Relaxed point defects in Sc2Si2O7 (Fd-3m)

Each is one defect in a periodic cell, named by the atoms that it adds and removes. Nearby atoms may have rearranged, and its site needn't be the most stable one. Unless it was free, the lattice is the bulk crystal's, which may come from another functional.

One interstitial Mn atom (MnO56Sc16Si16, charge +3, atomic moments summing to 3.8 μB), loosely relaxed in r2SCAN:
89
Lattice="0 9.2863 0 -9.2863 0 0 0 0 9.2863" pbc="T T T"
Si -0.03 4.666 0.031
O -5.79 8.088 0.648
O -1.275 3.541 0.712
O -3.658 2.887 0.999
O -5.439 1.104 1.086
O -6.279 5.798 1.141
O -3.474 5.783 1.138
O -8.097 7.674 1.147
O -3.471 8.56 1.107
O -8.157 1.172 1.156
O -8.199 4.011 1.237
O -0.655 5.882 1.185
O -1.744 1.267 1.254
O -5.898 3.465 1.601
O -1.12 8.192 1.625
Si -4.904 2.245 2.227
Sc -4.703 6.952 2.244
Si -6.963 4.688 2.321
Si -9.226 7.049 2.328
Sc -7.003 9.235 2.295
Si -2.35 9.165 2.319
Sc -9.033 2.432 2.396
Sc -2.128 5.061 2.39
Mn -2.509 2.487 2.459
O -3.655 1.026 2.874
O -8.077 5.872 3.031
O -3.9 3.382 3.344
O -5.901 1.616 3.44
O -5.731 5.302 3.438
O -1.277 0.731 3.533
O -7.634 3.549 3.532
O -1.191 3.508 3.489
O -1.084 6.378 3.526
O -5.801 8.119 3.452
O -3.017 8.078 3.469
O -8.597 8.217 3.46
O -8.189 1.247 3.984
O -3.412 5.77 3.957
Si -0.019 0.041 4.647
Si -4.609 4.655 4.639
Sc -4.653 9.261 4.634
Si -6.955 2.342 4.67
Sc -9.218 4.685 4.677
Sc -6.91 6.966 4.658
Si -2.312 6.993 4.677
Sc -2.108 2.383 5.036
O -5.708 3.435 5.262
O -1.172 8.17 5.342
O -6.278 1.153 5.777
O -3.47 1.154 5.768
O -3.409 3.966 5.751
O -8.102 5.833 5.821
O -5.31 5.791 5.773
O -1.604 5.833 5.818
O -3.49 7.649 5.794
O -8.133 8.621 5.79
O -0.638 1.199 5.862
O -8.071 3.047 5.858
O -5.811 8.106 6.25
O -1.079 3.538 6.357
Sc -4.697 2.315 6.884
Si -4.661 6.941 6.934
Sc -0.003 7.031 6.919
Si -6.955 9.273 6.93
Si -9.223 2.336 7.032
Si -2.306 4.688 6.976
Sc -2.403 9.223 6.983
Sc -7.018 4.683 7.069
O -3.493 5.8 7.63
O -8.09 1.162 7.657
O -5.787 0.662 8.071
O -5.805 3.465 8.101
O -3.02 3.474 8.054
O -5.819 6.262 8.097
O -7.652 8.125 8.109
O -3.972 8.095 8.09
O -1.166 8.138 8.122
O -1.12 1.639 8.172
O -8.593 3.481 8.197
O -1.182 5.35 8.161
O -3.461 1.107 8.55
O -8.133 5.801 8.616
Si -2.35 2.329 9.147
Sc -6.963 2.243 9.2
Sc -2.372 6.955 9.194
Sc -9.207 9.237 9.239
Si -4.649 9.251 9.238
Sc -4.657 4.638 9.257
Si -6.961 6.953 9.262

One interstitial Mn atom (MnO56Sc16Si16, charge +1, atomic moments summing to 3.9 μB), loosely relaxed in r2SCAN:
89
Lattice="0 9.2863 0 -9.2863 0 0 0 0 9.2863" pbc="T T T"
Si -2.338 2.359 0.02
Si -6.928 6.949 0.017
Sc -6.94 2.356 0.086
O -1.163 3.53 0.658
O -5.755 8.122 0.655
O -3.401 5.883 1.06
O -0.608 5.874 1.088
O -3.411 8.676 1.088
O -5.336 1.126 1.165
O -8.122 1.164 1.186
O -1.629 1.214 1.179
O -3.525 3.007 1.208
O -8.156 3.951 1.162
O -6.27 5.758 1.203
O -8.069 7.656 1.179
O -1.119 8.164 1.608
O -5.919 3.366 1.751
Mn -4.501 4.778 2.215
Sc -2.029 4.756 2.187
Sc -4.529 7.259 2.183
Si -2.283 0.025 2.31
Si -9.257 7.002 2.309
Si -4.679 2.2 2.359
Sc -0.027 2.259 2.378
Si -7.083 4.606 2.359
Sc -7.018 9.261 2.372
O -3.488 1.122 3.015
O -8.158 5.799 3.012
O -1.171 6.299 3.427
O -2.985 8.109 3.423
O -1.159 0.683 3.487
O -5.842 1.555 3.518
O -7.731 3.445 3.518
O -1.194 3.471 3.488
O -8.599 8.125 3.488
O -5.811 8.092 3.483
O -4.068 3.358 3.613
O -5.924 5.218 3.609
O -8.151 1.137 3.985
O -3.527 5.755 3.973
Sc -2.402 2.344 4.624
Sc -6.945 6.888 4.616
Si -2.34 6.944 4.603
Si -6.996 2.29 4.669
Sc -0.03 4.592 4.691
Sc -4.695 9.259 4.69
Si -0.018 9.267 4.663
Si -4.679 4.607 4.782
O -1.177 8.108 5.305
O -5.844 3.444 5.412
O -1.628 5.785 5.748
O -3.501 7.658 5.746
O -6.311 1.139 5.826
O -0.705 1.138 5.823
O -3.515 1.158 5.803
O -8.15 2.977 5.825
O -8.126 5.773 5.801
O -8.147 8.581 5.823
O -3.489 3.946 5.852
O -5.339 5.797 5.851
O -1.157 3.475 6.277
O -5.81 8.13 6.274
Sc -2.295 0.031 6.925
Si -2.272 4.655 6.936
Sc -9.251 6.992 6.927
Si -4.631 7.016 6.933
Sc -4.711 2.247 6.986
Si -0.018 2.297 6.979
Sc -7.036 4.574 6.98
Si -6.988 9.269 6.978
O -3.416 5.871 7.57
O -8.147 1.139 7.665
O -5.812 0.691 8.121
O -1.178 1.658 8.139
O -8.595 3.473 8.122
O -2.979 3.549 8.145
O -1.112 5.357 8.08
O -5.739 6.311 8.14
O -7.627 8.109 8.138
O -3.928 8.175 8.077
O -1.108 8.178 8.073
O -5.795 3.492 8.16
O -3.505 1.224 8.593
O -8.063 5.782 8.591
Sc -4.503 4.792 8.943
Sc -9.246 0.044 9.249
Si -4.63 0.03 9.243
Si -9.255 4.655 9.245
Sc -2.234 7.044 9.253

One interstitial Mn atom (MnO56Sc16Si16, charge -1, atomic moments summing to 2.1 μB), loosely relaxed in r2SCAN:
89
Lattice="0 9.2863 0 -9.2863 0 0 0 0 9.2863" pbc="T T T"
Si -2.337 2.359 0.015
Si -6.928 6.945 0.017
Sc -6.96 2.358 0.072
O -1.168 3.535 0.647
O -5.757 8.122 0.652
O -3.373 5.913 1.051
O -0.601 5.885 1.077
O -3.401 8.687 1.079
O -5.335 1.129 1.166
O -8.128 1.161 1.182
O -1.625 1.212 1.179
O -3.519 2.98 1.197
O -8.156 3.952 1.163
O -6.31 5.771 1.202
O -8.077 7.662 1.176
O -1.11 8.177 1.616
O -5.919 3.368 1.749
Mn -4.479 4.807 2.157
Sc -2.044 4.765 2.19
Sc -4.518 7.239 2.196
Si -2.286 0.029 2.31
Si -4.67 2.22 2.348
Si -7.067 4.617 2.35
Si -9.262 6.999 2.309
Sc -0.016 2.262 2.408
Sc -6.998 9.272 2.379
O -3.488 1.129 3.013
O -8.163 5.794 3.013
O -1.173 6.315 3.427
O -2.974 8.122 3.435
O -1.158 0.682 3.495
O -5.838 1.564 3.517
O -7.721 3.445 3.517
O -1.228 3.476 3.485
O -8.601 8.122 3.496
O -5.811 8.061 3.489
O -4.07 3.368 3.597
O -5.921 5.218 3.599
O -8.147 1.135 3.995
O -3.523 5.771 3.988
Sc -2.393 2.358 4.638
Sc -6.952 6.906 4.63
Si -2.339 6.945 4.606
Si -6.993 2.289 4.671
Si -4.671 4.617 4.745
Sc -0.007 4.567 4.682
Sc -4.701 9.272 4.677
Si -0.019 9.262 4.668
O -1.177 8.108 5.311
O -5.838 3.445 5.399
O -6.316 1.135 5.825
O -0.7 1.132 5.828
O -3.503 1.161 5.805
O -8.147 2.966 5.826
O -3.485 3.952 5.834
O -8.127 5.781 5.805
O -5.335 5.794 5.841
O -1.622 5.785 5.753
O -3.498 7.662 5.755
O -8.15 8.58 5.828
O -1.162 3.464 6.278
O -5.818 8.122 6.279
Sc -2.308 0.027 6.928
Si -2.285 4.655 6.938
Sc -9.261 6.964 6.938
Si -4.631 6.999 6.939
Sc -4.729 2.262 6.98
Si -0.019 2.292 6.983
Sc -7.003 4.568 6.972
Si -6.989 9.262 6.983
O -3.399 5.885 7.565
O -8.151 1.132 7.663
O -5.817 0.682 8.123
O -1.176 1.651 8.14
O -8.6 3.464 8.127
O -2.969 3.534 8.132
O -1.105 5.348 8.069
O -5.749 6.315 8.137
O -7.633 8.108 8.141
O -3.937 8.177 8.075
O -1.101 8.183 8.064
O -5.808 3.475 8.192
O -3.501 1.213 8.59
O -8.075 5.786 8.587
Sc -4.512 4.765 9.009
Si -9.26 4.655 9.25
Sc -2.266 7.035 9.229
Sc -9.251 0.027 9.272
Si -4.632 0.029 9.25

One interstitial Mn atom (MnO56Sc16Si16, charge +5, atomic moments summing to 1.9 μB), loosely relaxed in r2SCAN:
89
Lattice="0 9.2863 0 -9.2863 0 0 0 0 9.2863" pbc="T T T"
O -1.169 3.55 0.637
O -5.75 8.116 0.624
O -0.618 5.88 1.081
O -3.417 8.666 1.074
O -5.336 1.141 1.151
O -8.136 1.158 1.159
O -1.679 1.276 1.171
O -8.139 3.957 1.155
O -3.502 5.773 1.194
O -8.014 7.618 1.169
O -3.648 3.264 1.339
O -5.983 5.62 1.347
O -1.095 8.196 1.571
O -5.888 3.391 1.849
Sc -1.944 4.772 2.189
Sc -4.529 7.332 2.172
Si -2.276 0.047 2.285
Mn -4.612 4.661 2.308
Si -9.236 7.021 2.288
Si -4.719 2.115 2.39
Sc -0.024 2.255 2.365
Si -7.162 4.571 2.392
Sc -7.039 9.269 2.364
O -3.487 1.135 3.004
O -8.137 5.812 2.999
O -1.174 6.325 3.407
O -2.97 8.106 3.397
O -1.164 0.693 3.471
O -5.858 1.537 3.525
O -7.747 3.439 3.527
O -1.202 3.485 3.475
O -8.599 8.135 3.47
O -5.805 8.084 3.466
O -4.17 3.387 3.58
O -5.887 5.116 3.578
O -3.642 5.633 3.715
O -8.155 1.148 3.965
Si -0.007 0.01 4.634
Si -2.262 7.035 4.593
Si -7.012 2.283 4.678
Sc -2.262 2.275 4.682
Sc -0.015 4.579 4.709
Sc -7.019 7.036 4.682
Sc -4.701 9.265 4.7
Si -4.718 4.573 4.853
O -1.157 8.143 5.31
O -5.857 3.435 5.427
O -1.674 5.793 5.69
O -3.513 7.614 5.677
O -6.306 1.144 5.814
O -3.506 1.162 5.799
O -0.701 1.169 5.79
O -8.153 2.994 5.815
O -3.486 3.958 5.832
O -8.136 5.799 5.803
O -5.339 5.806 5.828
O -8.134 8.602 5.784
O -1.161 3.487 6.27
O -5.816 8.134 6.263
Si -6.981 0.01 6.947
Sc -2.314 0.04 6.944
Si -2.273 4.673 6.917
Si -4.624 7.025 6.908
Sc -0.027 7.003 6.882
Sc -4.712 2.261 6.973
Si -0.003 2.323 6.952
Sc -7.035 4.61 6.99
O -8.13 1.173 7.642
O -3.414 5.885 7.586
O -3.915 8.208 8.04
O -5.815 0.699 8.111
O -1.151 1.643 8.102
O -8.596 3.488 8.114
O -2.962 3.562 8.148
O -1.09 5.389 8.05
O -5.746 6.337 8.136
O -7.67 8.155 8.089
O -1.15 8.154 8.09
O -5.802 3.496 8.166
O -3.507 1.282 8.627
O -8.001 5.782 8.643
Sc -4.522 4.783 8.921
Sc -9.272 0.034 9.242
Si -4.625 0.055 9.221
Sc -7.019 2.279 9.208
Si -2.248 2.359 9.205
Si -9.232 4.674 9.227
Sc -2.254 7.02 9.228
Si -6.958 7.069 9.177

One interstitial Mn atom (MnO56Sc16Si16, atomic moments summing to 2.9 μB), loosely relaxed in r2SCAN:
89
Lattice="0 9.2863 0 -9.2863 0 0 0 0 9.2863" pbc="T T T"
Si -2.326 2.35 0.018
Si -6.925 6.944 0.018
Sc -6.959 2.365 0.061
O -1.159 3.526 0.654
O -5.753 8.117 0.661
O -3.368 5.901 1.06
O -0.595 5.875 1.086
O -3.399 8.675 1.09
O -5.33 1.113 1.171
O -8.114 1.16 1.189
O -1.61 1.206 1.178
O -3.513 2.972 1.196
O -8.152 3.946 1.166
O -6.298 5.764 1.197
O -8.067 7.664 1.175
O -1.104 8.169 1.619
O -5.909 3.365 1.736
Mn -4.476 4.796 2.165
Sc -2.041 4.762 2.199
Sc -4.508 7.22 2.207
Si -2.275 0.02 2.31
Si -4.664 2.209 2.347
Si -7.062 4.612 2.35
Si -9.253 6.998 2.308
Sc -6.967 9.259 2.339
Sc -0.012 2.262 2.386
O -3.476 1.123 3.017
O -8.152 5.795 3.015
O -1.159 6.307 3.435
O -2.969 8.119 3.442
O -1.146 0.683 3.49
O -5.825 1.562 3.515
O -7.71 3.447 3.515
O -1.178 3.464 3.497
O -8.584 8.12 3.492
O -5.806 8.096 3.494
O -4.051 3.366 3.595
O -5.909 5.227 3.596
O -8.137 1.14 3.984
O -3.512 5.766 3.989
Sc -2.401 2.349 4.613
Sc -6.959 6.901 4.597
Si -2.325 6.944 4.611
Si -6.979 2.291 4.671
Sc -0.013 4.577 4.699
Sc -4.68 9.25 4.689
Si 0 9.268 4.662
Si -4.663 4.615 4.752
O -1.162 8.109 5.309
O -5.825 3.447 5.399
O -6.295 1.137 5.825
O -0.687 1.134 5.827
O -3.502 1.157 5.804
O -8.136 2.978 5.822
O -3.476 3.944 5.838
O -8.114 5.772 5.801
O -5.329 5.79 5.848
O -1.609 5.783 5.755
O -3.486 7.659 5.757
O -8.13 8.58 5.822
O -1.146 3.471 6.279
O -5.795 8.125 6.278
Sc -2.278 0.03 6.928
Si -2.275 4.651 6.941
Sc -9.246 6.978 6.94
Si -4.619 6.998 6.941
Sc -4.679 2.27 6.999
Si 0 2.299 6.98
Sc -6.966 4.62 6.987
Si -6.969 9.267 6.98
O -3.398 5.872 7.573
O -8.131 1.139 7.667
O -5.795 0.683 8.122
O -1.162 1.651 8.139
O -8.584 3.469 8.128
O -2.969 3.519 8.129
O -1.104 5.343 8.078
O -5.752 6.301 8.131
O -7.618 8.108 8.138
O -3.928 8.163 8.085
O -1.093 8.178 8.069
O -5.806 3.466 8.151
O -3.487 1.205 8.589
O -8.067 5.787 8.584
Sc -4.508 4.755 9.026
Si -4.619 0.02 9.25
Si -9.254 4.653 9.249
Sc -2.26 7.024 9.223
Sc -9.249 0.025 9.269

One interstitial Mn atom (MnO56Sc16Si16, charge +2, atomic moments summing to 4.8 μB), loosely relaxed in r2SCAN:
89
Lattice="0 9.2863 0 -9.2863 0 0 0 0 9.2863" pbc="T T T"
Sc -0.077 0.022 0.007
Sc -4.617 4.564 0.002
Si -0.018 4.627 0.03
O -5.828 8.1 0.637
O -1.219 3.431 0.709
O -1.759 1.034 1.017
O -3.615 2.882 1.012
O -5.42 1.118 1.1
O -6.277 5.807 1.136
O -8.121 7.655 1.136
O -3.522 8.509 1.099
O -8.167 1.17 1.153
O -8.143 3.99 1.218
O -3.474 5.761 1.152
O -0.654 5.793 1.216
O -5.846 3.476 1.611
O -1.163 8.09 1.615
Sc -4.717 6.932 2.237
Sc -6.984 9.217 2.229
Si -4.794 2.276 2.259
Si -6.927 4.695 2.318
Si -9.233 7.006 2.318
Si -2.367 9.14 2.259
Mn -2.239 2.414 2.397
Sc -8.927 2.462 2.446
Sc -2.174 5.008 2.442
O -3.616 1.028 2.863
O -8.075 5.856 3.029
O -1.219 0.726 3.414
O -3.921 3.424 3.408
O -5.728 5.328 3.438
O -5.802 8.126 3.434
O -8.598 8.201 3.442
O -5.847 1.628 3.459
O -7.573 3.557 3.539
O -1.096 3.55 3.533
O -1.086 6.36 3.538
O -3.013 8.087 3.461
O -8.145 1.236 3.974
O -3.409 5.789 3.969
Sc -4.615 0.018 4.547
Si -0.019 0.048 4.61
Si -4.596 4.624 4.606
Si -6.927 2.335 4.677
Sc -9.203 4.72 4.698
Sc -6.932 7.019 4.666
Si -2.306 7.003 4.678
Sc -2.176 2.463 4.992
O -5.729 3.456 5.312
O -1.186 8.201 5.314
O -3.472 1.17 5.744
O -6.277 1.153 5.791
O -0.655 1.233 5.775
O -8.075 3.048 5.839
O -3.409 3.988 5.771
O -5.301 5.785 5.769
O -8.076 5.855 5.839
O -1.597 5.854 5.837
O -3.492 7.654 5.788
O -8.142 8.628 5.77
O -5.826 8.104 6.24
O -1.087 3.556 6.343
Sc -4.717 2.249 6.919
Si -4.67 6.947 6.928
Sc -2.392 9.217 6.922
Si -6.982 9.261 6.931
Si -9.234 2.337 6.989
Sc -6.919 4.681 6.988
Si -2.307 4.695 6.985
Sc -9.253 7.001 6.997
O -8.121 1.154 7.636
O -3.49 5.808 7.634
O -5.829 0.653 8.083
O -1.165 1.631 8.071
O -5.802 3.45 8.109
O -3.013 3.48 8.069
O -5.825 6.257 8.087
O -7.672 8.105 8.088
O -3.99 8.1 8.082
O -1.194 8.128 8.112
O -8.6 3.457 8.186
O -1.185 5.332 8.182
O -3.524 1.118 8.493
O -8.142 5.787 8.611
Si -2.368 2.277 9.123
Sc -6.99 2.25 9.198
Si -6.981 6.947 9.244
Sc -2.4 6.942 9.197
Si -4.676 9.252 9.235

One interstitial Mn atom (MnO56Sc16Si16, charge +4, atomic moments summing to 2.9 μB), loosely relaxed in r2SCAN:
89
Lattice="0 9.2863 0 -9.2863 0 0 0 0 9.2863" pbc="T T T"
O -1.274 3.573 0.67
O -5.719 8.016 0.665
O -3.781 3.121 1.124
O -6.173 5.52 1.128
O -0.659 5.878 1.121
O -3.419 8.637 1.12
O -5.36 1.05 1.198
O -8.142 1.155 1.171
O -1.694 1.274 1.185
O -8.247 3.935 1.202
O -3.54 5.753 1.174
O -8.033 7.619 1.171
O -1.096 8.201 1.596
O -6.031 3.266 1.853
Mn -4.78 4.515 2.026
Si -2.27 0.056 2.303
Sc -0.07 2.281 2.318
Sc -2.032 4.833 2.32
Si -9.24 7.029 2.306
Sc -4.475 7.264 2.305
Si -4.709 2.086 2.368
Si -7.21 4.586 2.371
Sc -7.022 9.269 2.37
O -3.46 1.172 3.015
O -8.118 5.843 3.008
O -4.048 3.526 3.405
O -5.767 5.246 3.407
O -1.138 6.347 3.435
O -2.956 8.157 3.434
O -1.143 0.711 3.481
O -1.179 3.507 3.493
O -5.79 8.116 3.492
O -8.584 8.156 3.481
O -5.802 1.561 3.567
O -7.732 3.5 3.575
O -3.474 5.816 3.918
O -8.125 1.172 3.977
Si -9.279 0.02 4.647
Si -2.305 6.995 4.614
Sc -4.678 0.011 4.71
Si -6.978 2.319 4.69
Sc -2.216 2.281 4.703
Sc -9.267 4.588 4.718
Si -4.626 4.668 4.732
Sc -7.008 7.073 4.705
O -5.796 3.492 5.332
O -1.15 8.143 5.318
O -1.601 5.817 5.745
O -3.479 7.694 5.744
O -3.476 1.18 5.807
O -0.68 1.174 5.808
O -3.441 3.964 5.754
O -8.116 5.817 5.806
O -5.329 5.852 5.754
O -8.122 8.613 5.806
O -6.288 1.182 5.855
O -8.111 3.006 5.86
O -1.129 3.49 6.267
O -5.804 8.163 6.266
Si -2.257 4.665 6.889
Si -4.626 7.036 6.887
Sc -0.042 6.983 6.899
Si -6.973 0.004 6.979
Sc -2.32 0.016 6.961
Sc -4.699 2.269 6.958
Si -0.003 2.316 6.987
Sc -7.034 4.615 6.984
O -3.408 5.884 7.519
O -8.137 1.153 7.668
O -5.82 0.677 8.148
O -1.17 1.649 8.122
O -5.814 3.48 8.14
O -2.983 3.53 8.069
O -1.13 5.366 8.083
O -5.763 6.306 8.066
O -7.638 8.125 8.123
O -1.154 8.137 8.115
O -3.928 8.162 8.084
O -8.619 3.471 8.153
O -3.518 1.226 8.622
O -8.058 5.768 8.631
Sc -4.494 4.793 8.784
Sc -7.023 2.27 9.217
Si -2.317 2.356 9.227
Si -6.932 6.971 9.228
Si -0.013 4.664 9.258
Sc -2.274 7.018 9.275
Sc -9.226 9.261 9.252
Si -4.636 9.278 9.257
